Relaxed structures from a DFT study of the 180° domain wall on (010) in polar orthorhombic (Pca21) Hf0.929Y0.036Nb0.036O2

They can include metastable forms and reference structures, such as a clean host or a free molecule. Learned potentials proposed many of the starting structures, and made any amorphous part.

The alloy with the wall at one place (Hf52Nb2O112Y2), relaxed in r2SCAN+rVV10:
168
Lattice="5.0504 5.2369 0.0024 -5.0504 5.2369 -0.0025 0.017 -0.0002 35.1246" pbc="T T T"
O -1.218 1.368 0.198
O -3.752 6.492 0.175
O 1.303 6.485 0.208
O -1.224 6.615 0.218
Hf 0.065 2.819 1.148
Hf 2.596 5.046 1.141
Hf -2.453 5.061 1.157
Hf 0.093 8.04 1.158
O 1.901 3.301 1.956
O -3.053 3.241 2.059
O -0.585 4.574 2.112
O -0.607 9.767 2.137
O -3.148 5.825 2.849
O -0.538 1.953 2.889
O 2.029 5.855 2.921
O -0.395 7.159 2.879
Y -2.409 7.721 3.811
Hf 2.632 7.68 3.834
Hf 0.104 0.181 3.86
Hf 0.124 5.416 3.856
O -1.162 3.86 4.812
O -3.666 3.975 4.794
O 1.334 4.059 4.907
O -1.107 9.17 4.89
O -1.164 1.277 5.241
O 1.395 6.64 5.237
O -1.102 6.446 5.279
O -3.719 6.548 5.316
Hf 0.116 2.797 6.17
Hf -2.414 5.073 6.156
Hf 2.651 5.087 6.177
Hf 0.117 8.031 6.163
O -3.11 3.321 7.182
O 1.951 3.319 7.215
O -0.593 4.529 7.218
O -0.578 9.778 7.233
O -0.544 1.937 7.921
O -3.049 5.915 7.945
O 1.977 5.926 7.927
O -0.536 7.175 7.925
Hf 2.668 7.7 8.84
Hf 0.162 0.177 8.852
Hf 0.152 5.411 8.853
Hf -2.364 7.686 8.855
O -1.131 3.84 9.869
O -3.649 4.022 9.87
O 1.404 4.027 9.926
O -1.125 9.077 9.878
O -1.098 1.229 10.26
O -1.085 6.453 10.272
O -3.612 6.654 10.297
O 1.437 6.662 10.26
Hf 0.125 2.781 11.185
Hf -2.365 5.072 11.191
Hf 2.691 5.109 11.19
Hf 0.151 8.031 11.196
O -3.084 3.342 12.232
O -0.528 4.542 12.205
O -0.531 9.802 12.2
O 2.031 3.28 12.308
O -0.549 1.927 12.903
O 1.949 5.938 12.897
O -0.617 7.193 12.936
O -3.01 5.964 12.951
Hf 0.16 0.171 13.872
Hf 0.139 5.404 13.893
Nb -2.387 7.688 13.887
Hf 2.679 7.681 13.896
O 1.431 3.996 14.82
O -1.147 9.017 14.812
O -1.107 3.83 14.851
O -3.653 4.036 14.863
O -1.133 6.464 15.244
O -3.604 6.699 15.192
O -1.092 1.191 15.25
O 1.41 6.62 15.254
Hf 0.145 2.791 16.243
Hf -2.368 5.049 16.236
Hf 2.671 5.056 16.239
Hf 0.152 8.014 16.237
O -3.03 3.268 17.152
O 1.989 3.293 17.171
O -0.52 4.563 17.169
O -0.529 9.785 17.16
O -0.555 1.93 17.927
O -3.098 5.92 17.894
O 1.971 5.9 17.937
O -0.555 7.165 17.925
Hf 0.103 0.166 18.923
Hf 0.101 5.412 18.932
Hf -2.426 7.67 18.915
Hf 2.631 7.665 18.917
O 1.325 3.861 19.825
O -1.201 3.979 19.814
O 1.331 9.09 19.751
O -1.204 9.211 19.817
O -3.699 6.599 20.247
O -1.175 1.241 20.287
O -1.182 6.487 20.268
O 1.347 6.608 20.279
Hf 0.052 2.792 21.228
Hf -2.466 5.035 21.222
Hf 2.559 5.055 21.228
Hf 0.054 8.047 21.211
O -4.299 4.552 22.036
O 0.656 4.614 22.123
O -1.814 3.283 22.188
O -1.795 8.564 22.202
O 0.746 2.029 22.921
O 3.046 5.941 22.949
O -1.863 5.905 22.957
O 0.619 7.243 22.991
Y 0.006 0.133 23.894
Hf 0.024 5.405 23.891
Hf -2.509 7.68 23.924
Hf 2.518 7.676 23.937
O 1.26 3.872 24.863
O -1.241 4.003 24.875
O 3.75 3.927 24.961
O 1.306 9.027 25.036
O -1.302 1.414 25.345
O 1.255 6.433 25.292
O -1.231 6.577 25.296
O -3.731 6.536 25.399
Hf 0.007 2.787 26.231
Hf -2.487 5.072 26.239
Hf 2.534 5.055 26.248
Hf -0.017 7.969 26.257
O -1.822 3.328 27.264
O 0.719 4.519 27.264
O -1.835 8.527 27.272
O -4.406 4.589 27.353
O 0.744 7.15 27.948
O 0.626 1.901 28.018
O -1.812 5.933 27.955
O 3.292 5.897 27.994
Nb 0.017 0.172 28.942
Hf 0.008 5.409 28.945
Hf -2.531 7.681 28.933
Hf 2.552 7.69 28.945
O 1.284 3.825 29.912
O -1.258 4.028 29.907
O 3.831 4.077 29.875
O 1.254 9.099 29.869
O -1.234 1.393 30.299
O -3.813 6.394 30.251
O 1.275 6.475 30.307
O -1.271 6.661 30.303
Hf 0.001 2.808 31.292
Hf -2.511 5.064 31.298
Hf 2.531 5.08 31.291
Hf 0.014 8.037 31.29
O -1.847 3.292 32.222
O -4.354 4.56 32.225
O 0.663 4.588 32.205
O -1.839 8.542 32.208
O 0.73 1.936 32.949
O -1.813 5.925 32.982
O 3.24 5.927 32.981
O 0.713 7.193 32.987
Hf 0.06 0.185 33.97
Hf 0.052 5.428 33.968
Hf -2.469 7.69 33.975
Hf 2.582 7.679 33.988
O 1.335 4.004 34.8
O -1.182 3.876 34.867
O -3.708 3.993 34.881
O -1.178 9.119 34.87

The alloy with the wall at one place (Hf52Nb2O112Y2), relaxed in r2SCAN+rVV10:
168
Lattice="5.0504 5.2369 -0.0025 -5.0504 5.2369 0.0023 -0.0166 -0.0004 35.1249" pbc="T T T"
O -1.275 1.366 0.189
O -3.796 6.48 0.218
O 1.256 6.484 0.198
O -1.27 6.603 0.198
Hf 0.022 8.043 1.14
Hf 0.026 2.795 1.158
Hf 2.541 5.032 1.153
Hf -2.481 5.055 1.155
O 4.376 4.55 1.96
O -3.177 3.325 2.132
O 1.89 3.283 2.119
O -0.579 4.614 2.052
O -0.667 2.03 2.853
O -2.969 5.939 2.875
O 1.94 5.904 2.885
O -0.543 7.24 2.919
Y 0.07 0.132 3.823
Hf 0.053 5.404 3.821
Hf -2.441 7.674 3.867
Hf 2.586 7.68 3.852
O -1.183 3.871 4.793
O 1.318 4.002 4.805
O -3.673 3.926 4.889
O -1.229 9.025 4.966
O -1.178 6.431 5.221
O 1.308 6.577 5.225
O -1.242 1.299 5.331
O -3.671 6.65 5.277
Hf 0.069 2.786 6.161
Hf -2.457 5.053 6.177
Hf 2.564 5.072 6.168
Hf 0.094 7.968 6.186
O -3.138 3.288 7.202
O 1.898 3.328 7.195
O -0.643 4.517 7.195
O -0.565 9.825 7.279
O -0.548 1.9 7.948
O -3.216 5.896 7.921
O 1.891 5.933 7.882
O -0.668 7.148 7.876
Nb 0.06 0.171 8.871
Hf 0.07 5.407 8.874
Hf -2.476 7.687 8.874
Hf 2.61 7.682 8.864
O -1.205 3.824 9.848
O 1.332 4.026 9.841
O -3.751 4.076 9.8
O -1.178 9.097 9.792
O 1.311 1.392 10.23
O 3.89 6.397 10.181
O -1.198 6.469 10.235
O 1.348 6.66 10.231
Hf 0.077 2.806 11.225
Hf -2.457 5.079 11.222
Hf 2.592 5.062 11.225
Hf 0.063 8.036 11.216
O -3.134 3.302 12.138
O -0.601 9.81 12.131
O 1.926 3.292 12.153
O -0.604 4.572 12.157
O -0.654 1.941 12.893
O -3.158 5.926 12.914
O 1.887 5.922 12.903
O -0.633 7.185 12.903
Hf 0.024 0.188 13.893
Hf 0.02 5.423 13.905
Hf -2.495 7.686 13.924
Hf 2.537 7.681 13.899
O 3.778 4.006 14.735
O 1.24 3.879 14.804
O -1.283 3.988 14.805
O 1.241 9.113 14.792
O -1.254 6.486 15.242
O 3.791 6.487 15.249
O 1.266 1.374 15.272
O 1.265 6.606 15.252
Hf -0.051 2.801 16.211
Hf 2.499 5.048 16.194
Hf -2.554 5.055 16.211
Hf -0.019 8.056 16.204
O -1.857 8.537 17.011
O -1.954 3.238 17.113
O 0.649 4.529 17.187
O 0.63 9.808 17.165
O 0.438 1.92 17.932
O -1.862 5.821 17.905
O 0.582 7.188 17.944
O 3.066 5.854 17.969
Hf -0.079 0.178 18.911
Hf -0.062 5.415 18.914
Y -2.598 7.719 18.868
Hf 2.462 7.678 18.884
O -1.34 3.973 19.848
O 1.151 3.931 19.945
O 1.206 9.094 19.864
O 3.76 4.058 19.961
O 1.145 1.207 20.334
O -1.351 1.402 20.291
O 1.208 6.511 20.295
O -1.288 6.546 20.372
Hf -0.073 2.793 21.217
Hf -2.593 5.071 21.21
Hf 2.443 5.085 21.231
Hf -0.072 8.032 21.224
O -1.896 3.319 22.236
O 3.143 3.317 22.269
O 0.622 4.538 22.285
O 0.637 9.763 22.27
O 0.58 1.936 22.979
O -1.957 5.913 22.998
O 3.118 5.925 22.976
O 0.589 7.172 22.975
Hf -0.108 0.172 23.908
Hf -0.117 5.412 23.907
Hf -2.642 7.684 23.913
Hf 2.426 7.698 23.889
O 1.169 3.838 24.934
O -1.358 4.02 24.924
O 1.175 9.075 24.921
O 3.69 4.025 24.98
O 1.129 1.214 25.326
O 1.142 6.465 25.314
O 3.658 6.66 25.311
O -1.394 6.651 25.353
Hf -0.107 2.792 26.25
Hf -2.641 5.07 26.245
Hf 2.403 5.108 26.245
Hf -0.081 8.016 26.239
O 0.574 4.564 27.25
O -1.921 3.341 27.287
O 0.572 9.776 27.258
O 3.061 3.277 27.361
O 3.146 5.936 27.946
O 0.662 1.954 27.989
O -1.997 5.962 28.005
O 0.592 7.161 27.958
Hf -0.094 0.168 28.947
Hf -0.117 5.404 28.926
Nb -2.619 7.687 28.946
Hf 2.415 7.679 28.944
O 1.188 3.778 29.865
O -1.355 4.034 29.923
O 3.665 3.994 29.868
O 1.154 9.065 29.907
O -1.402 6.693 30.249
O 1.136 6.426 30.303
O -3.872 6.463 30.302
O 3.685 6.622 30.304
Hf -0.106 2.776 31.293
Hf -2.639 5.047 31.294
Hf 2.423 5.054 31.289
Hf -0.104 8.026 31.296
O -1.96 3.28 32.227
O 3.088 3.278 32.205
O 0.574 4.548 32.211
O 0.562 9.796 32.22
O 0.595 1.926 32.983
O -1.907 5.911 32.963
O 3.12 5.904 32.972
O 0.601 7.166 32.977
Hf -0.068 0.167 33.991
Hf -0.05 5.407 33.974
Hf -2.587 7.665 33.965
Hf 2.468 7.666 33.975
O -1.273 9.084 34.811
O -1.263 3.864 34.874
O -3.787 3.974 34.875
O 1.263 3.975 34.867

The alloy with the wall at one place (Hf52Nb2O112Y2), relaxed in r2SCAN+rVV10:
168
Lattice="5.0504 5.2369 0 -5.0504 5.2369 0 -0.0333 -0.001 35.1249" pbc="T T T"
O -1.276 1.367 0.19
O -3.797 6.481 0.216
O 1.255 6.485 0.199
O -1.272 6.605 0.199
Hf 0.02 8.044 1.141
Hf 0.023 2.796 1.159
Hf 2.538 5.033 1.153
Hf -2.483 5.056 1.156
O 4.375 4.553 1.963
O -3.178 3.324 2.13
O 1.889 3.283 2.118
O -0.58 4.617 2.052
O -0.671 2.034 2.855
O -2.972 5.939 2.878
O 1.936 5.903 2.89
O -0.547 7.243 2.922
Y 0.061 0.135 3.824
Hf 0.045 5.408 3.823
Hf -2.449 7.675 3.867
Hf 2.578 7.679 3.855
O -1.193 3.877 4.785
O 1.308 3.999 4.802
O -3.684 3.924 4.88
O -1.239 9.032 4.957
O -1.186 6.441 5.228
O 1.3 6.571 5.233
O -1.25 1.306 5.337
O -3.68 6.644 5.278
Hf 0.062 2.793 6.154
Hf -2.464 5.049 6.173
Hf 2.558 5.071 6.171
Hf 0.089 7.977 6.183
O -3.105 3.266 7.168
O 1.917 3.31 7.172
O -0.617 4.538 7.165
O -0.536 9.84 7.252
O -3.206 5.875 7.94
O 1.906 5.913 7.916
O -0.652 7.172 7.901
O -0.548 1.913 7.968
Nb 0.01 0.196 8.871
Hf 0.04 5.415 8.873
Hf -2.51 7.665 8.866
Hf 2.562 7.692 8.879
O 1.262 3.863 9.805
O -1.273 3.987 9.798
O 3.8 4.032 9.758
O 1.221 9.148 9.75
O 1.259 1.351 10.229
O -1.241 6.493 10.24
O 3.84 6.45 10.213
O 1.3 6.635 10.246
Hf -0.011 2.81 11.198
Hf -2.54 5.064 11.187
Hf 2.504 5.056 11.193
Hf -0.017 8.045 11.188
O -1.896 3.279 12.113
O 3.147 3.276 12.088
O -4.411 4.571 12.119
O 0.633 4.579 12.124
O 0.644 1.953 12.893
O -1.894 5.912 12.89
O 3.174 5.927 12.873
O 0.635 7.185 12.887
Hf -0.011 0.181 13.874
Hf -0.027 5.417 13.883
Hf -2.541 7.689 13.88
Hf 2.497 7.679 13.878
O 3.772 4.001 14.727
O 1.237 3.867 14.805
O -1.288 3.994 14.802
O 1.239 9.101 14.797
O -1.279 1.364 15.225
O -3.798 6.487 15.238
O 1.246 6.474 15.22
O -1.27 6.615 15.21
Hf -0.041 2.793 16.202
Hf 2.509 5.05 16.191
Hf -2.547 5.059 16.207
Hf -0.014 8.042 16.195
O -1.809 8.564 17.036
O -1.912 3.255 17.128
O 0.691 4.509 17.203
O -4.379 4.552 17.181
O 0.484 1.898 17.902
O -1.816 5.843 17.875
O 0.626 7.171 17.919
O 3.104 5.872 17.951
Hf -0.063 0.172 18.9
Hf -0.042 5.413 18.907
Y -2.585 7.722 18.862
Hf 2.479 7.683 18.881
O -1.328 3.982 19.846
O 1.164 3.927 19.948
O 1.218 9.089 19.869
O 3.772 4.063 19.961
O -1.339 1.407 20.283
O -3.894 6.441 20.325
O 1.22 6.508 20.287
O -1.276 6.551 20.364
Hf -0.062 2.793 21.216
Hf -2.581 5.074 21.208
Hf 2.455 5.087 21.229
Hf -0.062 8.033 21.222
O -1.883 3.322 22.235
O 3.157 3.319 22.27
O 0.635 4.539 22.286
O 0.651 9.764 22.272
O 0.593 1.935 22.975
O -1.944 5.916 22.995
O 3.131 5.928 22.975
O 0.601 7.172 22.971
Hf -0.098 0.173 23.905
Hf -0.108 5.412 23.904
Hf -2.633 7.686 23.91
Hf 2.435 7.701 23.889
O 1.177 3.839 24.934
O -1.349 4.023 24.923
O 1.184 9.076 24.924
O 3.699 4.028 24.98
O 1.137 1.215 25.324
O -1.385 1.426 25.312
O 1.15 6.466 25.312
O -1.386 6.654 25.352
Hf -0.1 2.794 26.249
Hf -2.633 5.072 26.244
Hf 2.41 5.109 26.244
Hf -0.074 8.018 26.238
O 0.581 4.565 27.25
O -1.915 3.342 27.287
O 0.579 9.778 27.261
O 3.068 3.278 27.361
O 3.151 5.938 27.948
O 0.667 1.955 27.989
O -1.992 5.963 28.005
O 0.597 7.162 27.957
Hf -0.09 0.169 28.946
Hf -0.113 5.405 28.926
Nb -2.615 7.688 28.943
Hf 2.419 7.681 28.946
O 1.191 3.78 29.865
O -1.352 4.035 29.923
O 3.668 3.995 29.868
O 1.157 9.066 29.909
O -1.399 6.694 30.249
O -1.362 1.386 30.307
O 1.139 6.427 30.302
O -3.87 6.464 30.3
Hf -0.104 2.777 31.293
Hf -2.637 5.048 31.294
Hf 2.425 5.055 31.289
Hf -0.102 8.028 31.296
O -1.958 3.281 32.228
O 3.09 3.279 32.205
O 0.575 4.55 32.212
O 0.563 9.798 32.223
O 0.595 1.927 32.984
O -1.907 5.913 32.963
O 3.12 5.905 32.975
O 0.601 7.167 32.977
Hf -0.068 0.168 33.991
Hf -0.051 5.408 33.974
Hf -2.587 7.666 33.963
Hf 2.467 7.668 33.977
O -1.292 9.085 34.809
O -1.282 3.865 34.875
O -3.806 3.975 34.875
O 1.245 3.976 34.867

The alloy with the wall at one place (Hf52Nb2O112Y2), relaxed in r2SCAN+rVV10:
168
Lattice="5.0504 5.2369 0 -5.0504 5.2369 0 -0.0333 -0.001 35.1249" pbc="T T T"
O -1.225 1.365 0.185
O -3.746 6.48 0.211
O 1.306 6.484 0.194
O -1.22 6.603 0.193
Hf 2.589 5.032 1.149
Hf 0.07 8.042 1.136
Hf 0.074 2.794 1.154
Hf -2.433 5.054 1.151
O -0.533 4.614 2.047
O -0.627 9.787 1.96
O -3.13 3.324 2.127
O 1.937 3.282 2.114
O -0.622 2.031 2.848
O -2.925 5.938 2.87
O 1.985 5.903 2.883
O -0.499 7.24 2.915
Y 0.112 0.131 3.818
Hf 0.095 5.404 3.817
Hf -2.399 7.673 3.86
Hf 2.629 7.679 3.85
O -1.143 3.87 4.789
O 1.358 4.001 4.8
O -3.633 3.925 4.885
O -1.189 9.024 4.958
O -1.138 6.43 5.216
O 1.348 6.577 5.22
O -1.202 1.297 5.325
O -3.631 6.649 5.269
Hf 0.108 2.784 6.156
Hf -2.419 5.053 6.173
Hf 2.603 5.071 6.163
Hf 0.132 7.967 6.181
O -3.107 3.291 7.201
O 1.932 3.328 7.191
O -0.61 4.514 7.192
O -0.535 9.822 7.278
O -0.515 1.899 7.94
O -3.182 5.895 7.914
O 1.922 5.933 7.875
O -0.636 7.147 7.869
Nb 0.095 0.167 8.866
Hf 0.104 5.407 8.868
Hf -2.442 7.689 8.867
Hf 2.645 7.68 8.858
O -1.174 3.817 9.848
O 1.364 4.032 9.836
O -3.721 4.081 9.805
O -1.143 9.09 9.794
O 3.924 6.384 10.175
O -1.164 6.462 10.23
O -3.708 6.634 10.218
O 1.38 6.669 10.22
Hf 0.106 2.799 11.221
Hf -2.429 5.082 11.219
Hf 2.616 5.064 11.224
Hf 0.089 8.03 11.218
O -3.131 3.319 12.158
O 1.939 3.297 12.151
O -0.596 4.557 12.17
O -0.612 9.783 12.169
O -0.649 1.915 12.861
O -3.151 5.94 12.887
O 1.886 5.944 12.876
O -0.626 7.175 12.894
Hf 0.062 0.174 13.9
Hf 0.05 5.419 13.901
Hf -2.466 7.694 13.913
Hf 2.584 7.683 13.895
O -1.201 3.858 14.815
O -3.726 4 14.828
O 1.318 4.009 14.756
O -1.197 9.102 14.836
O -1.206 1.237 15.233
O 1.307 1.378 15.229
O 1.32 6.606 15.25
O -1.212 6.489 15.264
Hf 0.054 2.808 16.215
Hf -2.463 5.058 16.231
Hf 2.581 5.051 16.217
Hf 0.082 8.033 16.23
O 1.866 3.311 17.041
O -3.09 3.249 17.14
O -0.612 4.568 17.178
O -0.645 9.755 17.22
O -0.598 1.951 17.947
O -3.189 5.827 17.913
O -0.438 7.148 17.946
O 1.982 5.857 17.992
Hf 0.053 0.206 18.926
Hf 0.072 5.405 18.928
Y -2.435 7.722 18.883
Hf 2.57 7.674 18.908
O -1.251 3.974 19.844
O 1.257 3.936 19.933
O 1.294 9.106 19.861
O 3.87 4.067 19.969
O -1.233 1.303 20.312
O 1.325 6.623 20.322
O -1.158 6.448 20.369
O -3.777 6.558 20.373
Hf 0.016 2.801 21.22
Hf -2.513 5.069 21.208
Hf 2.535 5.084 21.231
Hf 0.015 8.044 21.227
O -1.839 3.307 22.222
O -4.354 4.542 22.261
O 0.683 4.552 22.268
O -1.851 8.54 22.251
O 0.629 1.951 23.001
O -1.897 5.908 23.003
O 3.172 5.913 22.996
O 0.643 7.185 22.993
Hf -0.038 0.177 23.912
Hf -0.047 5.416 23.905
Hf -2.573 7.684 23.911
Hf 2.496 7.697 23.892
O 1.238 3.846 24.928
O -1.288 4.017 24.917
O 1.245 9.082 24.919
O 3.759 4.02 24.974
O -1.321 1.42 25.318
O -3.848 6.456 25.33
O 1.214 6.469 25.318
O -1.323 6.648 25.352
Hf -0.038 2.795 26.246
Hf -2.571 5.069 26.242
Hf 2.471 5.107 26.242
Hf -0.013 8.017 26.235
O 0.638 4.566 27.246
O -1.857 3.34 27.283
O 0.636 9.778 27.256
O 3.124 3.276 27.356
O 3.205 5.936 27.948
O 0.721 1.955 27.988
O -1.937 5.962 28.003
O 0.651 7.163 27.957
Hf -0.034 0.168 28.943
Hf -0.057 5.405 28.923
Nb -2.559 7.687 28.941
Hf 2.475 7.68 28.943
O 1.247 3.78 29.861
O -1.297 4.034 29.918
O 3.724 3.993 29.863
O 1.213 9.066 29.905
O -1.343 6.692 30.246
O -1.306 1.384 30.304
O 1.195 6.427 30.3
O -3.813 6.464 30.296
Hf -0.049 2.777 31.288
Hf -2.582 5.047 31.29
Hf 2.48 5.054 31.285
Hf -0.047 8.027 31.292
O -1.904 3.279 32.223
O 0.629 4.55 32.207
O -1.907 8.514 32.2
O 0.617 9.798 32.218
O 0.647 1.926 32.979
O -1.855 5.912 32.959
O 3.173 5.904 32.971
O 0.654 7.166 32.973
Hf -0.016 0.166 33.986
Hf 0.001 5.407 33.969
Hf -2.535 7.665 33.958
Hf 2.519 7.667 33.972
O -1.24 9.084 34.804
O -1.23 3.863 34.869
O -3.755 3.973 34.87
O 1.296 3.974 34.863

The alloy with the wall at one place (Hf52Nb2O112Y2), relaxed in r2SCAN+rVV10:
168
Lattice="5.0504 5.2369 0 -5.0504 5.2369 0 -0.0333 -0.001 35.1249" pbc="T T T"
O -1.211 1.365 0.185
O -3.732 6.481 0.211
O 1.32 6.485 0.194
O -1.207 6.603 0.195
Hf 2.601 5.033 1.15
Hf 0.083 8.043 1.137
Hf 0.086 2.794 1.155
Hf -2.421 5.055 1.152
O -0.522 4.614 2.048
O -0.615 9.787 1.96
O -3.119 3.325 2.127
O 1.949 3.283 2.115
O -0.613 2.032 2.849
O -2.916 5.938 2.871
O 1.994 5.903 2.884
O -0.49 7.242 2.916
Y 0.119 0.132 3.82
Hf 0.103 5.404 3.818
Hf -2.392 7.673 3.862
Hf 2.636 7.679 3.852
O -1.136 3.871 4.791
O 1.365 4.002 4.802
O -3.627 3.925 4.886
O -1.183 9.024 4.96
O -1.132 6.429 5.217
O 1.354 6.577 5.221
O -1.196 1.297 5.327
O -3.625 6.65 5.271
Hf 0.113 2.784 6.158
Hf -2.415 5.054 6.175
Hf 2.608 5.072 6.165
Hf 0.137 7.966 6.184
O -3.104 3.292 7.203
O 1.935 3.329 7.193
O -0.607 4.514 7.194
O -0.533 9.822 7.281
O -0.514 1.899 7.943
O -3.181 5.896 7.916
O 1.923 5.933 7.877
O -0.636 7.147 7.87
Nb 0.095 0.168 8.869
Hf 0.104 5.408 8.87
Hf -2.441 7.689 8.87
Hf 2.646 7.68 8.861
O 1.362 4.033 9.84
O -3.723 4.082 9.808
O -1.145 9.09 9.798
O -1.176 3.818 9.852
O 3.922 6.383 10.177
O -1.166 6.461 10.232
O -3.71 6.636 10.22
O 1.379 6.671 10.222
Hf 0.102 2.799 11.225
Hf -2.432 5.083 11.223
Hf 2.613 5.066 11.228
Hf 0.086 8.029 11.222
O -3.138 3.321 12.162
O 1.931 3.3 12.156
O -0.604 4.555 12.175
O -0.618 9.781 12.174
O -0.657 1.915 12.863
O -3.16 5.941 12.889
O 1.879 5.946 12.878
O -0.634 7.174 12.896
Hf 0.055 0.174 13.904
Hf 0.044 5.418 13.905
Hf -2.473 7.694 13.916
Hf 2.577 7.684 13.899
O -1.208 3.855 14.826
O -3.733 4.005 14.835
O 1.312 4.011 14.765
O -1.204 9.098 14.842
O 1.298 1.385 15.231
O 3.835 6.47 15.235
O -1.221 6.482 15.264
O 1.311 6.612 15.251
Hf 0.041 2.803 16.226
Hf -2.476 5.06 16.238
Hf 2.57 5.054 16.223
Hf 0.069 8.03 16.235
O 1.835 3.328 17.064
O -3.118 3.259 17.16
O -0.647 4.553 17.208
O -0.669 9.748 17.232
O -0.614 1.935 17.947
O -3.22 5.844 17.902
O -0.471 7.139 17.934
O 1.958 5.874 17.98
Hf 0.051 0.178 18.936
Hf 0.07 5.413 18.932
Y -2.455 7.722 18.894
Hf 2.579 7.681 18.914
O -1.214 3.859 19.889
O -3.721 3.977 19.873
O 1.282 4.061 19.978
O -1.157 9.17 19.974
O -1.214 1.276 20.32
O 1.342 6.639 20.316
O -1.151 6.449 20.363
O -3.769 6.543 20.393
Hf 0.068 2.797 21.243
Hf -2.467 5.071 21.235
Hf 0.067 8.035 21.248
Hf 2.599 5.083 21.257
O -3.132 3.302 22.237
O 1.933 3.291 22.251
O -0.618 4.545 22.268
O -0.614 9.789 22.304
O -0.589 1.954 23.015
O -3.1 5.894 23.044
O 1.925 5.909 23.022
O -0.585 7.201 23.038
Hf 0.051 5.418 23.929
Hf -2.461 7.678 23.935
Hf 2.598 7.685 23.916
Hf 0.067 0.188 23.952
O -3.756 3.873 24.904
O 1.288 3.878 24.905
O -1.237 3.986 24.912
O 3.807 3.982 24.976
O -1.204 1.26 25.35
O -1.2 6.484 25.386
O -3.726 6.624 25.369
O 1.334 6.623 25.354
Hf 0.017 2.81 26.245
Hf -2.522 5.058 26.242
Hf 2.523 5.098 26.243
Hf 0.034 8.022 26.238
O -4.404 4.564 27.234
O 0.652 4.586 27.226
O -1.846 3.32 27.265
O -1.921 8.495 27.342
O 0.719 1.97 28.013
O 3.2 5.92 27.974
O -1.937 5.95 28.023
O 0.648 7.181 27.985
Hf -0.013 0.171 28.944
Hf -0.031 5.409 28.928
Nb -2.538 7.68 28.944
Hf 2.497 7.677 28.948
O 1.271 3.79 29.858
O -1.274 4.028 29.912
O 3.747 3.983 29.857
O 1.235 9.075 29.901
O -1.281 1.379 30.31
O 1.22 6.433 30.307
O -3.789 6.47 30.303
O -1.318 6.684 30.254
Hf -0.026 2.779 31.288
Hf -2.559 5.047 31.289
Hf 2.503 5.052 31.284
Hf -0.025 8.028 31.29
O -1.887 3.278 32.22
O -4.416 4.563 32.216
O 0.646 4.552 32.206
O -1.889 8.512 32.198
O 0.661 1.928 32.981
O -1.842 5.91 32.962
O 3.187 5.903 32.972
O 0.667 7.168 32.975
Hf -0.001 0.167 33.986
Hf 0.016 5.408 33.97
Hf -2.52 7.665 33.959
Hf 2.534 7.667 33.972
O -1.225 9.084 34.804
O -1.216 3.863 34.87
O -3.74 3.974 34.871
O 1.311 3.975 34.863
